Relaxed structures from a DFT study of an O vacancy near the interface of amorphous ZrO2 on amorphous Al2O3

They can include metastable forms and reference structures, such as a clean host or a free molecule. Learned potentials proposed many of the starting structures, and made any amorphous part.

A periodic cell (Al104O315Zr80), relaxed in HSE06:
499
Lattice="11 11 0 -11 11 0 0 0 23.5601" pbc="T T T"
Al 3.279 7.151 0.102
Al 3.245 18.127 0.109
O 0.658 4.53 0.185
Zr -0.031 6.578 0.176
O 0.69 15.508 0.161
Zr 0.004 17.555 0.17
O -3.884 7.27 0.448
Zr 1.085 9.48 0.416
Zr 4.617 13.233 0.435
Zr -6.386 13.341 0.444
Zr 1.083 20.462 0.398
O -1.396 3.064 0.513
O 7.081 7.262 0.513
O -1.404 14.089 0.531
O 3.704 5.436 0.604
O -8.727 11.147 0.582
O 2.277 11.157 0.597
O 3.706 16.408 0.568
Zr -2.869 12.779 0.818
Zr 8.115 12.779 0.806
Zr -6.552 10.039 0.998
O -0.938 8.292 1.07
Zr -2.983 8.912 1.064
Zr 8.033 8.907 1.066
Zr 4.459 9.99 1.064
O -0.912 19.279 1.069
O 1.598 7.589 1.327
O 1.65 18.552 1.258
O -6.637 7.763 1.42
O -2.427 10.939 1.423
O 8.559 10.934 1.423
O 4.355 7.774 1.452
O -3.606 5.006 1.595
O -3.593 16.006 1.603
O 0.826 1.939 1.712
O 6.294 9.802 1.748
O -4.723 9.85 1.688
O 0.841 12.957 1.684
Zr -5.686 5.769 1.901
Zr 5.34 5.812 1.925
O -6.661 12.066 1.966
O 4.34 12.056 2.001
O -6.003 14.684 2.025
O 4.979 14.654 2.005
O -0.819 5.856 2.124
O -0.782 16.858 2.119
Zr -0.026 3.818 2.181
Zr -0.006 14.822 2.179
O 0.708 9.85 2.392
O 0.755 20.797 2.394
O -4.043 12.631 2.585
O 6.952 12.623 2.583
O -7.681 9.864 2.652
O 3.28 9.86 2.702
Zr -8.93 11.583 2.771
Zr 2.057 11.598 2.777
O 1.575 4.333 3.106
Zr -0.358 8.061 3.068
O 8.479 8.943 3.118
O -2.543 8.952 3.111
O 1.584 15.325 3.119
Zr -0.351 19.041 3.078
Zr 2.985 18.931 3.229
Zr 2.958 7.921 3.267
Zr -2.737 5.355 3.398
O 3.919 6.138 3.399
O -4.356 6.712 3.368
O 6.639 6.705 3.39
Zr -3.595 10.793 3.41
Zr 7.406 10.786 3.409
Zr -2.728 16.345 3.408
O 3.925 17.133 3.381
O -1.541 3.599 3.568
Zr -5.824 13.377 3.603
Zr 5.171 13.389 3.605
O -1.53 14.603 3.571
O 1.237 7.082 3.939
O 1.271 18.077 3.893
O -7.703 12.572 4.114
O 3.287 12.589 4.121
O -1.972 11.704 4.226
O 9.029 11.699 4.231
O -4.057 14.937 4.222
O 6.934 14.936 4.218
O -1.616 6.97 4.387
O -1.608 17.955 4.392
O -4.917 9.61 4.464
O 6.088 9.604 4.481
O -10.02 11.716 4.472
O 0.97 11.742 4.478
Zr 2.665 4.97 4.623
Zr 2.663 15.998 4.627
O -6.591 14.903 4.707
O 4.406 14.919 4.705
Zr -3.535 7.967 4.872
Zr 7.472 7.964 4.886
O -0.093 8.967 4.96
Zr -2.658 13.497 5.019
Zr 8.336 13.497 5.019
O -0.085 19.952 4.969
O -7.519 8.433 5.101
O 3.47 8.412 5.137
O -4.54 12.476 5.142
O 6.458 12.48 5.149
Zr -0.605 10.826 5.538
Zr 10.398 10.821 5.539
O 1.817 3.389 5.662
O -3.478 5.997 5.699
O -2.489 9.614 5.686
O 8.523 9.602 5.697
O 1.829 14.408 5.673
O -3.471 16.993 5.705
Zr -8.675 12.398 5.971
Zr 2.324 12.408 5.973
Zr -5.159 15.759 5.99
Zr 5.837 15.763 5.99
Zr -0.075 7.152 6.064
Zr -0.092 18.163 6.096
O 1.625 5.921 6.168
Zr -6.217 9.466 6.151
Zr 4.784 9.464 6.158
O 1.614 16.944 6.171
O -0.981 1.931 6.272
O -0.768 5.181 6.296
O -6.865 11.43 6.325
O 4.135 11.427 6.315
O -0.984 12.934 6.271
O -0.771 16.182 6.303
O 4.175 5.907 6.469
O 4.167 16.919 6.464
O -4.501 8.341 6.647
O -3.245 3.491 6.686
O 6.506 8.338 6.658
O -3.251 14.486 6.688
O -9.724 10.87 6.782
O 1.278 10.872 6.78
Zr 0.764 4.133 7.232
O -6.095 14.275 7.196
O 4.904 14.278 7.197
Zr 0.764 15.14 7.233
O 1.125 8.097 7.441
Zr -2.476 5.262 7.519
Zr -5.248 12.427 7.459
Zr 5.745 12.427 7.454
Zr -2.477 16.251 7.525
O 1.124 19.106 7.459
Zr -3.186 9.718 7.581
Zr 7.813 9.723 7.587
O -1.074 10.469 7.596
O 9.924 10.476 7.6
O -3.215 11.821 7.639
O 7.78 11.825 7.641
Zr 2.895 6.907 7.681
O -1.575 7.293 7.653
Zr 2.892 17.912 7.689
O -1.573 18.297 7.66
O 1.607 2.324 7.92
O -5.172 10.372 7.931
O 5.825 10.372 7.928
O 1.593 13.326 7.92
O -4.546 5.301 7.964
O -7.217 8.746 7.956
O 3.784 8.743 7.963
O -4.543 16.303 7.964
Zr -1.435 1.62 8.251
Zr -1.43 12.614 8.251
O -0.956 3.732 8.42
O -0.961 14.73 8.418
O 1.579 5.456 8.545
Zr 0.755 9.877 8.458
O 1.575 16.461 8.548
Zr 0.75 20.889 8.467
O -6.954 12.03 8.945
O 4.025 12.02 8.919
Zr -5.866 15.247 9.024
Zr 5.137 15.241 9.031
O -4.798 13.443 9.214
O 6.188 13.434 9.222
O 4.121 6.072 9.441
O 4.12 17.068 9.447
O 0.016 0.747 9.523
O -2.373 5.581 9.549
O -2.624 9.246 9.475
O 8.381 9.255 9.478
Zr -6.666 10.052 9.544
Zr 4.331 10.051 9.543
O 0.021 11.737 9.517
O -2.368 16.584 9.55
O 3.257 3.648 9.763
O -8.783 10.444 9.794
O 2.214 10.433 9.794
Zr -8.725 12.793 9.796
Zr 2.28 12.787 9.784
O 3.253 14.647 9.759
Zr -1.515 7.439 9.909
Zr -1.513 18.442 9.916
O 0.075 8.711 10.04
O 0.078 19.715 10.046
O -2.035 2.185 10.116
O -2.027 13.179 10.112
O -5.224 8.516 10.177
O 5.781 8.522 10.174
O 2.31 7.403 10.299
O 2.317 18.406 10.305
Zr 2.178 5.33 10.483
Zr 2.18 16.331 10.484
Zr -1.375 4.065 10.618
O 0.865 14.737 10.65
Zr -1.366 15.059 10.611
O 0.868 3.733 10.651
O -5.148 10.962 10.703
O 5.851 10.966 10.692
O -0.356 6.066 11.098
Zr -6.517 7.295 11.102
Zr 4.488 7.293 11.095
Zr -5.402 12.905 11.076
Zr 5.617 12.903 11.1
O -5.376 15.062 11.053
O 5.618 15.054 11.065
O -0.346 17.072 11.093
Zr -3.696 9.615 11.189
Zr 7.301 9.621 11.188
O 3.673 9.131 11.447
Zr -0.791 0.866 11.464
O -7.329 9.136 11.451
Zr -0.78 11.856 11.455
O -7.303 12.631 11.474
O 3.711 12.623 11.468
O -2.531 7.851 11.588
Zr 1.572 8.94 11.574
O -2.527 18.861 11.59
Zr 1.568 19.948 11.579
O 1.309 12.447 11.744
O 1.298 1.447 11.753
O -2.733 11.315 11.909
O 8.25 11.333 11.92
O -2.738 4.472 12.129
O -2.721 15.475 12.114
O -0.806 2.749 12.246
O 3.269 5.919 12.198
O -4.816 6.572 12.202
O 6.194 6.582 12.183
O -0.802 13.736 12.241
O 3.266 16.91 12.204
Al -4.456 4.841 12.274
O -0.023 10.112 12.289
Al -4.438 15.851 12.251
O -0.033 21.117 12.29
Al 0.898 3.188 12.378
Al 0.899 14.182 12.37
Al -0.206 6.275 12.87
Al -8.264 12.222 12.928
Al 2.742 12.222 12.922
O -4.514 13.087 12.881
O 6.476 13.096 12.919
Al -0.207 17.279 12.864
O 1.149 7.458 13.013
O 1.152 18.458 13.013
Al -3.425 7.347 13.114
Al -3.426 18.355 13.114
O 0.702 4.788 13.227
O -4.011 9.096 13.155
O 6.989 9.107 13.153
O 0.69 15.784 13.226
O -8.887 10.47 13.403
O 2.117 10.479 13.412
Al -2.872 12.337 13.481
Al 8.122 12.337 13.503
O 2.206 2.882 13.57
O 2.209 13.886 13.564
O -1.877 6.313 13.688
O -1.871 17.323 13.678
Al 2.773 6.576 13.816
O -6.753 11.634 13.822
O 4.246 11.646 13.833
O -1.162 11.755 13.835
O 9.84 11.764 13.835
Al 2.765 17.574 13.814
O -4.366 4.629 14.036
O -4.344 15.663 14.009
Al -2.578 4.559 14.132
O -7.435 8.178 14.128
O 3.556 8.195 14.131
Al -10.677 10.678 14.065
Al 0.326 10.674 14.063
Al -2.567 15.566 14.12
O -2.346 2.825 14.437
Al -7.419 10.007 14.422
Al 3.584 10.019 14.438
Al -5.362 12.525 14.36
Al 5.633 12.525 14.396
O -2.344 13.827 14.419
O 4.406 5.89 14.638
O -3.956 11.458 14.672
O 7.038 11.458 14.7
O 4.394 16.866 14.663
Al -4.136 9.691 14.824
Al 6.865 9.683 14.831
Al 1.529 4.056 14.876
O -4.206 7.32 14.899
O 6.792 7.346 14.899
Al 1.513 15.064 14.857
O 0.843 1.175 15.117
Al -0.78 2.117 15.095
O 0.841 12.184 15.103
Al -0.788 13.114 15.087
Al -6.077 7.535 15.18
Al 4.913 7.554 15.18
O 1.974 5.801 15.264
Al 5.414 15.616 15.296
Al -5.558 15.653 15.275
O 1.954 16.807 15.259
O -5.81 9.482 15.412
O 5.19 9.5 15.422
O -0.194 9.631 15.395
O -0.198 20.634 15.392
O -0.177 3.824 15.497
O 5.223 13.82 15.544
O -5.738 13.854 15.463
O -0.183 14.821 15.501
O -2.782 9.179 15.838
O 8.231 9.182 15.835
O -7.961 10.753 15.948
O -2.575 5.196 15.977
O 3.053 10.776 15.965
O -2.562 16.216 15.956
Al -2.799 7.305 16.091
Al -2.795 18.316 16.091
O 2.376 3.145 16.2
Al 2.174 12.315 16.241
O 2.37 14.172 16.192
Al -8.818 12.302 16.257
O -1.027 7.07 16.39
O -1.024 18.088 16.401
Al -1.679 10.411 16.542
O -1.398 12.209 16.488
O 9.594 12.217 16.489
Al -0.77 5.169 16.63
Al 9.318 10.42 16.552
Al -0.786 16.178 16.618
Al 0.049 8.445 16.688
Al 0.051 19.466 16.689
O -6.656 7.37 16.846
O 4.311 7.388 16.836
Al 2.24 6.218 17.009
O -5.128 15.965 17.009
Al 2.205 17.214 17.003
Al -6.64 10.281 17.131
O 5.834 15.874 17.057
Al 4.335 10.286 17.185
Al -5.473 13.389 17.205
O -5.681 11.715 17.271
Al 5.467 13.411 17.318
O 1.612 18.895 17.337
O 1.608 7.894 17.352
O 5.252 11.74 17.439
Al -3.378 4.628 17.497
O 7.214 13.832 17.521
O -3.746 13.855 17.463
Al -3.383 15.668 17.487
O 0.698 5.475 17.561
O 0.676 16.474 17.561
O -3.651 7.156 17.675
Al 8.471 12.639 17.745
Al -2.515 12.652 17.743
O -3.639 18.164 17.677
O -0.651 9.695 17.812
O -2.972 10.964 17.844
O 8.005 10.957 17.814
O -0.615 20.741 17.819
Al 2.635 3.337 17.992
Al -5.384 7.625 17.999
Al 5.603 7.601 17.985
O -8.501 12.492 17.969
O 2.423 12.523 17.953
Al 2.482 14.367 17.986
O -1.422 4.331 18.118
O 3.168 5.177 18.096
O -1.473 15.376 18.126
O 3.153 16.17 18.089
O 5.54 9.334 18.195
O -5.449 9.354 18.19
O -6.537 14.163 18.347
O -7.997 10.031 18.384
O 2.959 10.047 18.406
Al 4.877 4.921 18.613
O 4.363 14.157 18.58
Al 4.87 15.975 18.622
Al 2.109 8.633 18.89
Al -4.089 10.187 18.908
Al 6.889 10.207 18.907
Al 2.13 19.634 18.866
O 1.233 3.497 19.181
Al 0.183 4.968 19.233
O -3.41 5.082 19.232
O 1.101 14.528 19.165
Al 0.052 16.021 19.237
O -3.468 16.094 19.246
O -1.92 2.038 19.316
O 5.298 6.563 19.343
O -1.95 13.05 19.334
O -5.692 6.575 19.357
Al -0.34 10.359 19.427
Al -0.272 21.39 19.443
Al -3.032 6.911 19.454
Al -8.26 11.464 19.455
Al 2.645 11.481 19.454
Al -3.032 17.938 19.457
O -1.319 6.865 19.676
O -3.395 8.795 19.744
O 7.661 8.831 19.715
O -1.301 17.811 19.672
Al -2.201 3.818 19.77
O 0.646 8.964 19.844
O -10.068 11.604 19.827
O 0.819 11.61 19.775
Al -2.304 14.811 19.791
O 0.667 19.951 19.831
O 1.08 6.217 20.196
O 3 7.908 20.201
O 1.051 17.177 20.209
O 3 18.84 20.151
O -4.381 11.367 20.305
O 6.673 11.398 20.284
Al 1.103 2.282 20.447
Al 0.965 13.285 20.41
O -5.84 15.422 20.433
O 5.304 15.416 20.441
O -8.109 12.964 20.527
O 2.717 12.983 20.468
Al -0.041 7.531 20.603
O -1.608 10.77 20.556
O 9.463 10.793 20.576
Al 3.944 14.195 20.579
Al -0.029 18.528 20.603
O -0.762 4.212 20.741
O -7.256 10.5 20.742
Al -2.818 12.266 20.719
Al 8.233 12.265 20.714
O 3.71 10.619 20.77
O -0.865 15.191 20.768
O -3.369 13.987 20.998
Al 2.628 17.253 21.01
Al 5.663 6.066 21.142
Al 2.627 6.312 21.063
O 7.81 14.032 21.059
Al -7.072 14.238 21.092
Al -5.327 6.044 21.177
O -3.757 6.881 21.188
O -3.783 17.946 21.169
Al -7.091 8.747 21.399
Al 7.211 8.678 21.413
Al 3.923 8.871 21.402
Al -5.724 10.996 21.444
Al 5.239 11.263 21.449
O 2.949 15.495 21.365
O 2.802 4.54 21.471
Al -3.758 8.602 21.456
O 5.032 13.209 21.6
O 5.625 9.35 21.701
O -5.369 9.241 21.781
Al 6.348 14.438 21.848
O -6.725 6.917 21.935
Al -4.747 14.457 21.915
O 4.274 6.93 21.953
O 0.462 2.407 22.117
O 0.428 13.415 22.118
O -0.017 8.049 22.308
Al -1.503 10.627 22.306
Al 9.492 10.615 22.323
O 0.026 19.048 22.308
O -2.545 12.028 22.481
O 8.424 11.995 22.488
Al -0.681 3.845 22.553
O -4.682 5.041 22.608
O -2.64 9.311 22.606
O 8.364 9.286 22.602
Al -0.692 14.847 22.572
O -4.638 16.084 22.573
O 1.894 6.405 22.732
O 1.915 17.333 22.671
O -1.627 5.479 22.954
O -7.924 8.914 23.048
O -1.618 16.503 22.971
O 3.092 8.933 23.079
O 0.025 10.943 23.074
O -6.008 11.451 23.108
Al 2.458 15.535 23.135
O 0.007 21.944 23.111
Al 2.412 4.586 23.231
O 5.047 11.339 23.229
Al 1.222 1.54 23.542
O 2.694 2.802 23.52
Al -3.302 5.693 23.508
Al 1.241 12.545 23.515
O -4.431 13.652 23.507
O 6.553 13.675 23.508
O 2.742 13.77 23.463
Al -3.294 16.715 23.522
